Relaxed structures: ScAl2CNO

In ScAl2CNO, one Sc atom in 6 (next to 6 C) was replaced by Ti, La or Lu. All runs used one cell of 36 atoms, in which the atoms and the lattice relaxed.

Ti substituting for Sc (next to 6 C) in ScAl2CNO (R-3m), 1 in 6, spin-polarized, relaxed in r2SCAN:
{"group": "C2/m", "cell": {"a": 5.543, "b": 9.6, "c": 15.012, "beta": 97.07}, "sites": [["Al", "4i", 0.117, 0.5, 0.3539], ["Al", "4i", 0.2313, 0, 0.1946], ["Al", "8j", 0.1184, 0.1671, 0.3539], ["Al", "8j", 0.2317, 0.3335, 0.1946], ["C", "4i", 0.2034, 0.5, 0.5951], ["C", "8j", 0.1958, 0.1641, 0.5951], ["N", "4i", 0.0741, 0.5, 0.2241], ["N", "8j", 0.075, 0.167, 0.2241], ["O", "4i", 0.1902, 0, 0.0712], ["O", "8j", 0.1906, 0.3335, 0.0713], ["Sc", "2b", 0, 0.5, 0], ["Sc", "4g", 0, 0.1667, 0], ["Sc", "4h", 0, 0.3333, 0.5], ["Ti", "2c", 0, 0, 0.5]]}

Ti substituting for Sc (next to 6 C) in ScAl2CNO (R-3m), 1 in 6, spin-polarized, relaxed in PBEsol:
{"group": "C2/m", "cell": {"a": 5.536, "b": 9.589, "c": 14.977, "beta": 97.08}, "sites": [["Al", "4i", 0.117, 0.5, 0.3546], ["Al", "4i", 0.2313, 0, 0.1948], ["Al", "8j", 0.1188, 0.1673, 0.3546], ["Al", "8j", 0.2318, 0.3335, 0.1949], ["C", "4i", 0.2032, 0.5, 0.5937], ["C", "8j", 0.1952, 0.164, 0.5937], ["N", "4i", 0.0742, 0.5, 0.2245], ["N", "8j", 0.0751, 0.1669, 0.2245], ["O", "4i", 0.19, 0, 0.0708], ["O", "8j", 0.1904, 0.3335, 0.0708], ["Sc", "2b", 0, 0.5, 0], ["Sc", "4g", 0, 0.1667, 0], ["Sc", "4h", 0, 0.3333, 0.5], ["Ti", "2c", 0, 0, 0.5]]}

La substituting for Sc (next to 6 C) in ScAl2CNO (R-3m), 1 in 6, relaxed in r2SCAN:
{"group": "C2/m", "cell": {"a": 5.653, "b": 9.791, "c": 15.116, "beta": 97.16}, "sites": [["Al", "4i", 0.1146, 0.5, 0.3442], ["Al", "4i", 0.2308, 0, 0.19], ["Al", "8j", 0.1148, 0.1667, 0.3442], ["Al", "8j", 0.2296, 0.3329, 0.19], ["C", "4i", 0.1927, 0.5, 0.6075], ["C", "8j", 0.2074, 0.1716, 0.6075], ["La", "2c", 0, 0, 0.5], ["N", "4i", 0.0733, 0.5, 0.2146], ["N", "8j", 0.0707, 0.1658, 0.2146], ["O", "4i", 0.1897, 0, 0.0667], ["O", "8j", 0.1885, 0.3329, 0.0668], ["Sc", "2b", 0, 0.5, 0], ["Sc", "4g", 0, 0.1667, 0], ["Sc", "4h", 0, 0.3333, 0.5]]}

La substituting for Sc (next to 6 C) in ScAl2CNO (R-3m), 1 in 6, relaxed in PBEsol:
{"group": "C2/m", "cell": {"a": 5.647, "b": 9.78, "c": 15.072, "beta": 97.17}, "sites": [["Al", "4i", 0.1156, 0.5, 0.3451], ["Al", "4i", 0.231, 0, 0.1903], ["Al", "8j", 0.1148, 0.1664, 0.3451], ["Al", "8j", 0.2297, 0.3329, 0.1903], ["C", "4i", 0.192, 0.5, 0.606], ["C", "8j", 0.207, 0.1716, 0.606], ["La", "2c", 0, 0, 0.5], ["N", "4i", 0.0735, 0.5, 0.215], ["N", "8j", 0.0707, 0.1657, 0.215], ["O", "4i", 0.1897, 0, 0.0663], ["O", "8j", 0.1884, 0.3329, 0.0664], ["Sc", "2b", 0, 0.5, 0], ["Sc", "4g", 0, 0.1667, 0], ["Sc", "4h", 0, 0.3333, 0.5]]}

Lu substituting for Sc (next to 6 C) in ScAl2CNO (R-3m), 1 in 6, relaxed in r2SCAN:
{"group": "C2/m", "cell": {"a": 5.606, "b": 9.71, "c": 14.961, "beta": 97.18}, "sites": [["Al", "4i", 0.1158, 0.5, 0.3499], ["Al", "4i", 0.2312, 0, 0.1932], ["Al", "8j", 0.117, 0.1671, 0.3499], ["Al", "8j", 0.231, 0.3333, 0.1932], ["C", "4i", 0.198, 0.5, 0.6009], ["C", "8j", 0.2015, 0.1678, 0.6009], ["Lu", "2c", 0, 0, 0.5], ["N", "4i", 0.0732, 0.5, 0.2189], ["N", "8j", 0.0728, 0.1665, 0.2189], ["O", "4i", 0.1896, 0, 0.0684], ["O", "8j", 0.1894, 0.3333, 0.0684], ["Sc", "2b", 0, 0.5, 0], ["Sc", "4g", 0, 0.1667, 0], ["Sc", "4h", 0, "1/3", 0.5]]}

Lu substituting for Sc (next to 6 C) in ScAl2CNO (R-3m), 1 in 6, relaxed in PBEsol:
{"group": "C2/m", "cell": {"a": 5.6, "b": 9.7, "c": 14.92, "beta": 97.19}, "sites": [["Al", "4i", 0.1162, 0.5, 0.3507], ["Al", "4i", 0.2313, 0, 0.1934], ["Al", "8j", 0.1173, 0.167, 0.3507], ["Al", "8j", 0.2311, 0.3333, 0.1934], ["C", "4i", 0.1974, 0.5, 0.5995], ["C", "8j", 0.201, 0.1679, 0.5995], ["Lu", "2c", 0, 0, 0.5], ["N", "4i", 0.0734, 0.5, 0.2192], ["N", "8j", 0.0729, 0.1665, 0.2192], ["O", "4i", 0.1895, 0, 0.068], ["O", "8j", 0.1893, 0.3333, 0.068], ["Sc", "2b", 0, 0.5, 0], ["Sc", "4g", 0, 0.1667, 0], ["Sc", "4h", 0, 0.3333, 0.5]]}
